Relaxed structures from a DFT study of CCN adsorbed on Rh(111)

They can include metastable forms and reference structures, such as a clean host or a free molecule. Learned potentials proposed many of the starting structures, and made any amorphous part.

A slab (C2NRh64), relaxed in rev-vdW-DF2 with the first 32 atoms held:
67
Lattice="10.7803 0 0 -5.3901 9.336 0 0 0 22.5" pbc="T T F"
Rh 0 1.556 6
Rh 2.695 1.556 6
Rh 5.39 1.556 6
Rh 8.085 1.556 6
Rh -1.347 3.89 6
Rh 1.347 3.89 6
Rh 4.043 3.89 6
Rh 6.738 3.89 6
Rh -2.695 6.224 6
Rh 0 6.224 6
Rh 2.695 6.224 6
Rh 5.39 6.224 6
Rh -4.043 8.558 6
Rh -1.348 8.558 6
Rh 1.348 8.558 6
Rh 4.043 8.558 6
Rh 1.347 0.778 8.2
Rh 4.043 0.778 8.2
Rh 6.738 0.778 8.2
Rh 9.433 0.778 8.2
Rh 0 3.112 8.2
Rh 2.695 3.112 8.2
Rh 5.39 3.112 8.2
Rh 8.085 3.112 8.2
Rh -1.347 5.446 8.2
Rh 1.347 5.446 8.2
Rh 4.043 5.446 8.2
Rh 6.738 5.446 8.2
Rh -2.695 7.78 8.2
Rh 0 7.78 8.2
Rh 2.695 7.78 8.2
Rh 5.39 7.78 8.2
Rh 2.691 0 10.365
Rh 5.383 0.004 10.366
Rh 8.08 0.006 10.362
Rh 10.776 0.003 10.37
Rh 1.341 2.338 10.364
Rh 4.04 2.338 10.365
Rh 6.743 2.34 10.372
Rh 9.422 2.341 10.365
Rh -0.011 4.674 10.365
Rh 2.69 4.67 10.37
Rh 5.394 4.675 10.366
Rh 8.079 4.672 10.357
Rh -1.35 6.994 10.372
Rh 1.34 7.003 10.362
Rh 4.041 7.003 10.362
Rh 6.734 6.996 10.366
Rh 8.08 1.522 12.53
Rh -0.007 1.56 12.537
Rh 2.688 1.56 12.53
Rh 5.381 1.562 12.535
Rh 1.341 3.894 12.537
Rh 4.038 3.89 12.536
Rh 0.027 6.245 12.529
Rh 2.686 6.227 12.53
Rh 5.344 6.25 12.528
Rh -4.045 8.562 12.536
Rh -1.358 8.563 12.535
Rh 1.34 8.562 12.527
Rh 4.036 8.565 12.53
Rh -1.305 3.865 12.611
Rh 6.689 3.873 12.614
Rh -2.705 6.275 12.613
C -2.693 4.667 13.788
C -2.697 4.67 15.186
N 8.079 4.673 16.359

A slab (C2NRh64), relaxed in rev-vdW-DF2 with the first 32 atoms held:
67
Lattice="10.7803 0 0 -5.3901 9.336 0 0 0 22.5" pbc="T T F"
Rh 0 1.556 6
Rh 2.695 1.556 6
Rh 5.39 1.556 6
Rh 8.085 1.556 6
Rh -1.347 3.89 6
Rh 1.347 3.89 6
Rh 4.043 3.89 6
Rh 6.738 3.89 6
Rh -2.695 6.224 6
Rh 0 6.224 6
Rh 2.695 6.224 6
Rh 5.39 6.224 6
Rh -4.043 8.558 6
Rh -1.348 8.558 6
Rh 1.348 8.558 6
Rh 4.043 8.558 6
Rh 1.347 0.778 8.2
Rh 4.043 0.778 8.2
Rh 6.738 0.778 8.2
Rh 9.433 0.778 8.2
Rh 0 3.112 8.2
Rh 2.695 3.112 8.2
Rh 5.39 3.112 8.2
Rh 8.085 3.112 8.2
Rh -1.347 5.446 8.2
Rh 1.347 5.446 8.2
Rh 4.043 5.446 8.2
Rh 6.738 5.446 8.2
Rh -2.695 7.78 8.2
Rh 0 7.78 8.2
Rh 2.695 7.78 8.2
Rh 5.39 7.78 8.2
Rh 2.693 0.001 10.367
Rh 5.383 0.001 10.368
Rh 1.347 2.34 10.367
Rh 4.038 2.332 10.356
Rh 6.728 2.339 10.366
Rh 9.426 2.338 10.36
Rh 0 4.672 10.365
Rh 2.696 4.675 10.374
Rh 5.381 4.674 10.371
Rh 8.076 4.674 10.366
Rh -4.043 7.007 10.356
Rh -1.352 7.007 10.368
Rh 1.337 7.008 10.353
Rh 4.037 6.998 10.374
Rh 2.692 9.334 10.365
Rh 5.385 9.334 10.367
Rh 0 1.556 12.528
Rh 2.694 1.571 12.527
Rh 5.377 1.572 12.529
Rh 8.076 1.558 12.527
Rh -1.354 3.897 12.527
Rh 1.301 3.875 12.537
Rh 6.77 3.871 12.539
Rh -2.715 6.228 12.529
Rh 0.005 6.226 12.528
Rh -4.056 8.552 12.527
Rh -1.354 8.562 12.535
Rh 1.348 8.553 12.528
Rh 4.032 8.605 12.537
Rh 4.042 3.878 12.631
Rh 2.666 6.241 12.641
Rh 5.401 6.231 12.631
C 4.029 5.455 13.857
C 4.032 5.455 15.252
N 4.036 5.456 16.425

A slab (C2NRh64), relaxed in rev-vdW-DF2 with the first 32 atoms held:
67
Lattice="10.7803 0 0 -5.3901 9.336 0 0 0 22.5" pbc="T T F"
Rh 0 1.556 6
Rh 2.695 1.556 6
Rh 5.39 1.556 6
Rh 8.085 1.556 6
Rh -1.347 3.89 6
Rh 1.347 3.89 6
Rh 4.043 3.89 6
Rh 6.738 3.89 6
Rh -2.695 6.224 6
Rh 0 6.224 6
Rh 2.695 6.224 6
Rh 5.39 6.224 6
Rh -4.043 8.558 6
Rh -1.348 8.558 6
Rh 1.348 8.558 6
Rh 4.043 8.558 6
Rh 1.347 0.778 8.2
Rh 4.043 0.778 8.2
Rh 6.738 0.778 8.2
Rh 9.433 0.778 8.2
Rh 0 3.112 8.2
Rh 2.695 3.112 8.2
Rh 5.39 3.112 8.2
Rh 8.085 3.112 8.2
Rh -1.347 5.446 8.2
Rh 1.347 5.446 8.2
Rh 4.043 5.446 8.2
Rh 6.738 5.446 8.2
Rh -2.695 7.78 8.2
Rh 0 7.78 8.2
Rh 2.695 7.78 8.2
Rh 5.39 7.78 8.2
Rh 8.081 0.001 10.343
Rh 2.691 0.009 10.359
Rh 5.394 0.003 10.358
Rh 10.771 0.005 10.359
Rh 1.34 2.344 10.36
Rh 4.042 2.343 10.359
Rh 6.744 2.327 10.379
Rh 9.419 2.325 10.385
Rh -0.006 4.672 10.366
Rh 2.692 4.701 10.4
Rh 5.386 4.67 10.369
Rh 8.081 4.667 10.364
Rh -1.346 7.006 10.362
Rh 1.356 7.004 10.377
Rh 4.03 7.001 10.368
Rh 6.728 7.007 10.361
Rh 0.033 1.582 12.53
Rh 2.686 1.559 12.524
Rh 5.338 1.589 12.525
Rh -1.364 3.89 12.534
Rh 1.332 3.893 12.526
Rh 4.042 3.891 12.533
Rh 6.74 3.889 12.538
Rh -2.704 6.227 12.525
Rh -0.041 6.216 12.532
Rh 5.414 6.212 12.532
Rh 4.113 8.548 12.55
Rh -4.035 8.565 12.529
Rh -1.372 8.564 12.527
Rh 1.262 8.56 12.557
Rh 8.074 1.592 12.679
Rh 2.692 6.16 12.73
C 2.705 9.321 13.801
C 2.664 8.052 14.35
N 2.639 6.871 14.704
